Relaxed structures from a DFT study of Al in place of Hf paired with a vacancy of O at the 180° domain wall on (100) in polar orthorhombic (Pca21) Hf0.5Zr0.5O2

They can include metastable forms and reference structures, such as a clean host or a free molecule. Learned potentials proposed many of the starting structures, and made any amorphous part.

The defect with the wall at one place (AlHf31O127Zr32, charge +1), relaxed in r2SCAN+rVV10:
191
Lattice="5.0629 5.039 0 -5.0629 5.039 0 0.1845 -0.3159 42.0486" pbc="T T T"
O -1.266 3.904 0.122
O 3.797 3.904 0.122
O -3.847 6.136 0.473
O 1.216 6.136 0.473
Hf -0.189 2.445 1.151
Hf -0.189 7.484 1.151
Zr -2.678 4.79 1.468
Zr 2.385 4.79 1.468
O -1.014 5.886 2.119
O 4.049 5.886 2.119
O 1.106 3.406 2.48
O 1.106 8.445 2.48
O -1.421 3.443 2.739
O -1.421 8.482 2.739
O -3.486 5.793 3.209
O 1.577 5.793 3.209
Hf -0.17 4.778 3.781
Hf -0.17 9.817 3.78
Zr 2.381 2.402 4.097
Zr 2.381 7.441 4.097
O -0.891 1.394 4.698
O -0.891 6.433 4.698
O 1.11 3.775 5.13
O 1.11 8.814 5.13
O -1.405 3.774 5.362
O 3.658 3.774 5.361
O -3.41 6.455 5.875
O 1.653 6.455 5.875
Hf -0.151 2.412 6.409
Hf -0.151 7.451 6.409
Zr -2.673 4.764 6.731
Zr 2.39 4.764 6.731
O -0.848 5.763 7.306
O 4.215 5.763 7.306
O 1.127 3.384 7.78
O 1.128 8.423 7.78
O -1.391 3.383 7.988
O -1.392 8.422 7.988
O -3.384 5.731 8.524
O 1.679 5.731 8.524
Hf -0.133 4.737 9.034
Hf -0.133 9.776 9.034
Zr 2.403 2.39 9.362
Zr 2.403 7.429 9.363
O -0.833 1.38 9.934
O -0.834 6.418 9.934
O 1.134 3.753 10.419
O 1.134 8.792 10.419
O -1.379 3.752 10.621
O 3.684 3.752 10.621
O -3.367 6.439 11.159
O 1.696 6.439 11.16
Hf -0.124 2.38 11.663
Hf -0.124 7.418 11.662
Zr -2.653 4.734 11.991
Zr 2.409 4.733 11.99
O -0.82 5.733 12.571
O 4.24 5.734 12.571
O 1.146 3.352 13.051
O 1.147 8.391 13.05
O -1.37 3.353 13.258
O -1.37 8.391 13.255
O -3.367 5.699 13.789
O 1.697 5.698 13.791
Hf -0.11 4.705 14.294
Hf -0.112 9.744 14.292
Zr 2.417 2.361 14.618
Zr 2.417 7.399 14.616
O -0.833 1.332 15.217
O -0.832 6.37 15.219
O 1.151 3.716 15.682
O 1.149 8.754 15.679
O -1.36 3.711 15.907
O 3.701 3.715 15.901
O -3.374 6.392 16.399
O 1.687 6.397 16.405
Hf -0.105 2.332 16.923
Hf -0.109 7.376 16.926
Zr -2.642 4.706 17.246
Zr 2.43 4.724 17.251
O -0.866 5.73 17.895
O 4.208 5.73 17.884
O 1.169 3.344 18.298
O 1.168 8.372 18.294
O -1.345 8.361 18.54
O -1.344 3.31 18.562
O 1.603 5.745 19.011
O -3.459 5.759 18.973
Hf -0.066 4.639 19.551
Hf -0.054 9.685 19.558
Zr 2.426 2.32 19.85
Zr 2.437 7.369 19.919
O 3.894 5.992 20.633
O -1.093 6.059 20.631
O 1.327 3.758 20.92
O -3.669 3.852 20.851
O -1.178 3.548 21.211
O -1.124 8.494 21.171
O 1.533 1.355 21.599
O 1.393 6.425 21.665
Al -0.22 7.096 21.88
Zr 2.834 4.952 22.206
Zr -2.443 4.806 22.314
Hf 0.209 2.609 22.486
O -1.435 1.507 23.193
O -1.083 6.393 23.257
O 1.401 4.068 23.56
O -3.574 3.735 23.668
O -1.049 3.839 23.821
O 3.929 3.979 23.794
O 1.137 1.465 24.14
Zr -2.204 7.572 24.767
Zr -2.217 2.572 24.903
Hf -4.788 4.856 25.061
Hf 0.172 4.797 25.174
O -1.53 5.886 25.72
O 3.592 5.909 25.686
O 1.522 3.524 26.173
O -3.516 3.565 26.214
O -0.968 3.543 26.384
O -0.97 8.554 26.353
O 1.091 6.076 26.51
O 0.984 0.863 26.84
Zr 2.845 4.89 27.393
Zr -2.292 4.94 27.478
Hf 0.308 7.605 27.747
Hf 0.308 2.515 27.78
O -1.52 1.556 28.255
O -1.483 6.603 28.267
O -3.523 3.894 28.827
O 1.551 3.912 28.772
O -0.97 3.894 28.995
O 4.107 3.917 28.965
O 1.028 6.508 29.378
O 1.039 1.507 29.464
Zr -2.225 2.514 30.057
Zr 2.853 2.538 30.059
Hf -4.752 4.87 30.398
Hf 0.306 4.867 30.377
O -1.503 5.864 30.876
O 3.56 5.852 30.878
O -3.503 3.489 31.423
O 1.562 3.499 31.413
O -0.95 3.504 31.617
O -0.949 8.543 31.612
O 1.023 0.835 32.1
O 1.027 5.888 32.073
Zr -2.216 4.864 32.687
Zr 2.841 4.867 32.687
Hf 0.316 2.515 33.014
Hf 0.319 7.553 33.017
O -1.495 1.524 33.508
O -1.492 6.561 33.509
O 1.573 3.874 34.044
O -3.487 3.874 34.05
O -0.943 3.867 34.255
O 4.119 3.868 34.252
O 1.032 1.491 34.724
O 1.036 6.524 34.717
Zr -2.206 2.493 35.32
Zr 2.856 2.492 35.319
Hf -4.731 4.844 35.639
Hf 0.332 4.843 35.64
O -1.471 5.839 36.154
O 3.592 5.838 36.154
O -3.477 3.478 36.673
O 1.586 3.479 36.673
O -0.928 3.483 36.904
O -0.928 8.521 36.903
O 1.074 0.825 37.331
O 1.075 5.865 37.329
Zr -2.2 4.852 37.954
Zr 2.863 4.852 37.953
Hf 0.351 2.474 38.269
Hf 0.35 7.513 38.268
O -1.398 1.463 38.819
O -1.398 6.502 38.819
O -3.462 3.812 39.295
O 1.601 3.813 39.295
O -0.926 3.847 39.555
O 4.137 3.847 39.554
O 1.196 1.366 39.907
O 1.197 6.404 39.907
Zr -2.207 2.466 40.582
Zr 2.856 2.467 40.582
Hf -4.694 4.811 40.898
Hf 0.369 4.811 40.898
O -1.034 1.122 41.554
O -1.034 6.161 41.554
O 1.448 3.351 41.912
O 1.448 8.39 41.912

The defect with the wall at one place (AlHf31O127Zr32, charge +1), relaxed in r2SCAN+rVV10:
191
Lattice="5.0629 5.039 0 -5.0629 5.039 0 0.1845 -0.3159 42.0486" pbc="T T T"
O -1.295 3.834 0.125
O 3.767 3.834 0.125
O -3.87 6.081 0.46
O 1.193 6.081 0.46
Hf -0.195 2.401 1.149
Hf -0.195 7.44 1.149
Zr -2.684 4.757 1.454
Zr 2.379 4.757 1.454
O -1.024 5.85 2.124
O 4.038 5.85 2.124
O 1.101 3.381 2.474
O 1.101 8.42 2.474
O -1.422 3.414 2.738
O -1.422 8.453 2.739
O -3.489 5.776 3.2
O 1.573 5.776 3.2
Hf -0.172 4.76 3.772
Hf -0.171 9.799 3.772
Zr 2.383 2.382 4.086
Zr 2.383 7.421 4.086
O -0.885 1.381 4.698
O -0.885 6.42 4.698
O 1.121 3.767 5.123
O 1.121 8.806 5.123
O -1.397 3.768 5.355
O 3.666 3.768 5.355
O -3.403 6.451 5.872
O 1.66 6.451 5.872
Hf -0.136 2.418 6.398
Hf -0.136 7.457 6.398
Zr -2.655 4.767 6.719
Zr 2.407 4.766 6.72
O -0.834 5.774 7.304
O 4.228 5.774 7.303
O 1.145 3.398 7.774
O 1.145 8.437 7.772
O -1.37 3.397 7.98
O -1.37 8.436 7.98
O -3.359 5.75 8.519
O 1.703 5.749 8.518
Hf -0.111 4.763 9.022
Hf -0.111 9.802 9.021
Zr 2.428 7.449 9.349
Zr 2.428 2.411 9.35
O -0.801 1.412 9.928
O -0.802 6.45 9.93
O 1.166 3.788 10.412
O 1.166 8.826 10.408
O -1.349 3.789 10.607
O 3.714 3.789 10.609
O -3.335 6.48 11.155
O 1.729 6.479 11.155
Hf -0.088 2.428 11.648
Hf -0.087 7.469 11.648
Zr -2.615 4.775 11.974
Zr 2.449 4.776 11.976
O -0.783 0.743 12.558
O -0.782 5.785 12.564
O 1.185 3.407 13.047
O 1.186 8.448 13.037
O -1.329 3.407 13.238
O -1.327 8.444 13.244
O -3.312 5.759 13.785
O 1.745 5.757 13.785
Hf -0.071 4.774 14.271
Hf -0.066 9.815 14.276
Zr 2.467 2.421 14.601
Zr 2.47 7.459 14.603
O -0.757 1.425 15.193
O -0.778 6.443 15.213
O -3.851 3.793 15.653
O 1.205 3.798 15.68
O -1.303 3.807 15.873
O 3.757 3.8 15.878
O -3.308 6.495 16.417
O 1.755 6.471 16.41
Hf -0.046 2.451 16.905
Hf -0.04 7.481 16.9
Zr -2.563 4.808 17.229
Zr 2.464 4.76 17.229
O -0.801 0.794 17.84
O -0.76 5.849 17.912
O 1.237 8.481 18.24
O 1.221 3.406 18.339
O -1.266 3.448 18.489
O -1.285 8.456 18.531
O -3.267 5.787 19.047
O 1.744 5.751 19.015
Hf 5.027 4.804 19.493
Hf -0.037 4.791 19.569
Zr 2.567 7.4 19.779
Zr 2.531 2.427 19.935
O -0.737 1.404 20.466
O -0.732 6.415 20.723
O -3.808 3.737 20.762
O 1.25 3.795 20.966
O -1.291 3.804 21.126
O 3.872 3.792 21.207
O -3.377 6.444 21.638
O 1.781 6.493 21.579
Al 0.241 7.596 21.738
Hf -0.091 2.443 22.185
Zr -2.78 4.663 22.39
Zr 2.456 4.744 22.516
O -1.055 1.007 23.276
O 0.95 8.4 23.26
O 1.122 3.338 23.617
O -1.383 3.693 23.718
O 3.595 3.477 23.901
O 1.339 5.829 24.048
O -3.492 5.687 24.073
Zr 2.614 7.25 24.828
Hf -0.005 9.634 24.914
Zr 2.485 2.224 25.032
Hf 0.149 4.597 25.127
O -1.364 5.795 25.64
O 3.575 5.761 25.759
O 1.38 8.407 25.991
O 1.398 3.397 26.261
O -1.118 3.325 26.376
O -1.096 8.428 26.441
O 1.081 0.845 26.639
O 1.041 5.802 26.733
Zr -2.371 4.716 27.376
Zr 2.743 4.73 27.487
Hf 0.18 7.364 27.709
Hf 0.192 2.344 27.782
O -1.586 6.37 28.246
O 3.52 6.38 28.318
O -3.616 3.699 28.695
O 1.45 3.708 28.814
O -1.065 3.717 29.001
O 4.005 3.689 29.034
O 0.962 1.289 29.419
O 0.944 6.356 29.43
Zr -2.326 2.356 30.059
Zr -2.316 7.379 30.071
Hf 0.217 4.698 30.383
Hf 0.202 9.739 30.385
O -1.578 5.696 30.89
O 3.481 5.704 30.896
O 1.473 3.334 31.423
O 1.467 8.391 31.394
O -1.045 3.344 31.631
O -1.044 8.387 31.643
O 0.941 0.691 32.087
O 0.946 5.73 32.09
Zr -2.303 4.72 32.688
Zr 2.76 4.719 32.695
Hf 0.235 2.364 33.016
Hf 0.233 7.399 33.015
O -1.569 6.41 33.521
O 3.495 6.411 33.524
O -3.571 3.726 34.041
O 1.492 3.73 34.053
O -1.022 3.728 34.266
O 4.041 3.724 34.27
O 0.968 1.346 34.723
O 0.965 6.387 34.725
Zr -2.283 2.36 35.321
Zr 2.78 2.36 35.324
Hf -4.804 4.711 35.64
Hf 0.259 4.71 35.642
O -1.532 5.718 36.166
O 3.531 5.718 36.166
O 1.52 3.36 36.679
O 1.519 8.401 36.675
O -0.998 3.362 36.914
O -0.998 8.402 36.916
O 1.012 0.711 37.334
O 1.013 5.75 37.334
Zr -2.26 4.746 37.956
Zr 2.804 4.746 37.956
Hf 0.295 2.367 38.268
Hf 0.295 7.406 38.267
O -1.448 1.351 38.836
O -1.448 6.39 38.835
O -3.518 3.712 39.295
O 1.545 3.712 39.297
O -0.978 3.746 39.563
O 4.085 3.746 39.563
O 1.151 1.274 39.908
O 1.151 6.314 39.908
Zr -2.256 2.371 40.587
Zr 2.808 2.371 40.588
Hf -4.744 4.727 40.891
Hf 0.319 4.727 40.892
O -1.067 1.048 41.573
O -1.067 6.087 41.573
O 1.419 3.293 41.912
O 1.419 8.332 41.911

The defect with the wall at one place (AlHf31O127Zr32, charge +1), relaxed in r2SCAN+rVV10:
191
Lattice="5.0629 5.039 0 -5.0629 5.039 0 0.1845 -0.3159 42.0486" pbc="T T T"
O -1.352 3.935 0.119
O 3.711 3.935 0.12
O 1.146 1.148 0.435
O 1.146 6.187 0.435
Hf -0.241 2.505 1.149
Hf -0.241 7.544 1.149
Zr -2.725 4.866 1.452
Zr 2.337 4.866 1.452
O -1.058 5.948 2.123
O 4.004 5.948 2.123
O 1.076 3.472 2.455
O 1.077 8.511 2.455
O -1.448 3.514 2.737
O -1.448 8.553 2.738
O -3.518 5.869 3.19
O 1.544 5.869 3.189
Hf -0.179 4.831 3.781
Hf 4.884 4.831 3.781
Zr 2.388 2.452 4.094
Zr 2.388 7.491 4.094
O -0.887 1.449 4.705
O -0.887 6.488 4.705
O 1.131 3.833 5.112
O 1.131 8.872 5.113
O -1.381 3.83 5.364
O 3.682 3.83 5.364
O -3.388 6.508 5.872
O 1.675 6.508 5.872
Hf -0.11 2.481 6.414
Hf -0.11 7.52 6.414
Zr -2.621 4.836 6.739
Zr 2.442 4.836 6.739
O -0.797 0.793 7.319
O -0.798 5.832 7.319
O 1.191 3.453 7.772
O 1.191 8.492 7.773
O -1.324 3.455 7.996
O -1.324 8.494 7.996
O -3.314 5.805 8.53
O 1.749 5.805 8.53
Hf -0.05 4.802 9.047
Hf -0.05 9.84 9.047
Zr 2.499 2.45 9.377
Zr 2.498 7.49 9.377
O -0.735 1.448 9.952
O -0.734 6.487 9.952
O -3.82 3.822 10.422
O 1.243 3.822 10.421
O -1.268 3.82 10.633
O 3.795 3.819 10.633
O -3.25 6.506 11.176
O 1.812 6.506 11.176
Hf 0.003 2.458 11.681
Hf 0.003 7.497 11.682
Zr -2.515 4.81 12.012
Zr 2.548 4.81 12.012
O -0.676 0.766 12.591
O -0.678 5.806 12.591
O 1.296 3.428 13.061
O 1.295 8.467 13.063
O -1.219 3.429 13.271
O -1.219 8.47 13.273
O -3.201 5.777 13.818
O 1.864 5.777 13.817
Hf 0.057 4.779 14.316
Hf 0.055 9.821 14.316
Zr -2.461 2.43 14.647
Zr 2.601 2.429 14.647
O -0.633 1.425 15.234
O -0.626 6.466 15.232
O -3.718 3.799 15.701
O 1.347 3.798 15.696
O -1.165 3.805 15.913
O 3.899 3.797 15.916
O -3.146 6.481 16.46
O 1.909 6.483 16.46
Hf 0.106 7.477 16.948
Hf 0.109 2.439 16.956
Zr -2.421 4.783 17.28
Zr 2.654 4.787 17.282
O -0.563 0.749 17.884
O -0.601 5.808 17.89
O 1.402 3.415 18.32
O 1.389 8.453 18.333
O -1.124 3.396 18.546
O -1.114 8.466 18.572
O -3.095 5.745 19.129
O 1.964 5.763 19.098
Hf 0.157 4.773 19.575
Hf 0.16 9.796 19.599
Zr -2.376 2.404 19.913
Zr -2.3 7.418 19.938
O -0.615 1.36 20.563
O -0.466 6.443 20.562
O 1.478 3.779 20.918
O -3.63 3.731 20.954
O -1.081 3.837 21.144
O -0.984 8.706 21.276
O -3.145 6.512 21.735
O 1.976 6.466 21.859
Al 0.334 7.328 22.083
Hf 0.15 2.528 22.204
Zr 2.845 4.724 22.429
Zr -2.482 4.764 22.459
O -0.609 0.901 23.2
O -0.496 6.104 23.245
O 1.231 8.445 23.488
O 1.336 3.695 23.563
O -1.185 3.546 23.7
O 3.773 3.706 24.044
O -3.106 5.754 24.284
Hf 0.097 -0.076 24.942
Hf -0.043 4.96 24.852
Zr -2.501 2.609 25.028
Zr 2.582 2.504 25.105
O 1.641 5.919 25.59
O -0.901 1.515 25.717
O -0.926 6.463 26.042
O 1.151 3.585 26.182
O 1.188 8.567 26.25
O -1.328 3.911 26.293
O 3.746 3.973 26.496
O 1.244 1.095 26.671
Hf -0.056 2.443 27.525
Zr 2.324 4.975 27.473
Zr -2.553 4.907 27.573
Hf -0.203 7.71 27.701
O 3.191 6.663 28.122
O -1.799 6.6 28.384
O 1.217 3.827 28.738
O -3.857 3.886 28.816
O -1.262 3.853 28.994
O 3.756 3.897 29.029
O 0.805 6.369 29.046
O 0.672 1.456 29.314
Zr -2.529 2.517 30.007
Zr 2.47 2.507 30.068
Hf 0.01 4.869 30.313
Hf 5.07 4.882 30.368
O 3.265 5.873 30.818
O -1.761 5.871 30.863
O 1.24 3.545 31.39
O 1.266 8.539 31.375
O -1.241 3.509 31.592
O 3.804 3.531 31.63
O 0.779 5.959 31.947
O 0.795 0.895 32.014
Zr -2.476 4.876 32.658
Zr 2.555 4.902 32.659
Hf 0.055 2.537 32.989
Hf 0.051 7.578 32.984
O -1.722 6.552 33.492
O 3.339 6.563 33.476
O -3.741 3.888 34.01
O 1.323 3.89 34.008
O -1.188 3.876 34.243
O 3.872 3.876 34.253
O 0.829 6.518 34.648
O 0.813 1.498 34.674
Zr -2.437 2.501 35.3
Zr 2.627 2.5 35.3
Hf 0.113 -0.179 35.618
Hf 0.115 4.86 35.621
O -1.658 5.874 36.14
O 3.399 5.874 36.136
O 1.383 3.508 36.644
O 1.382 8.544 36.641
O -1.128 3.511 36.9
O 3.935 3.513 36.905
O 0.901 0.858 37.29
O 0.901 5.902 37.283
Zr -2.385 4.886 37.947
Zr 2.678 4.887 37.947
Hf 0.183 2.503 38.253
Hf 0.182 7.543 38.254
O -1.537 1.469 38.814
O -1.537 6.507 38.816
O -3.612 3.823 39.273
O 1.45 3.824 39.272
O -1.073 3.863 39.557
O 3.99 3.863 39.559
O 1.071 1.38 39.87
O 1.072 6.418 39.868
Zr -2.336 2.473 40.585
Zr 2.727 2.473 40.586
Hf 0.246 -0.203 40.885
Hf 0.246 4.836 40.884
O -1.131 1.159 41.561
O -1.131 6.198 41.56
O 1.356 3.404 41.892
O 1.357 8.442 41.891
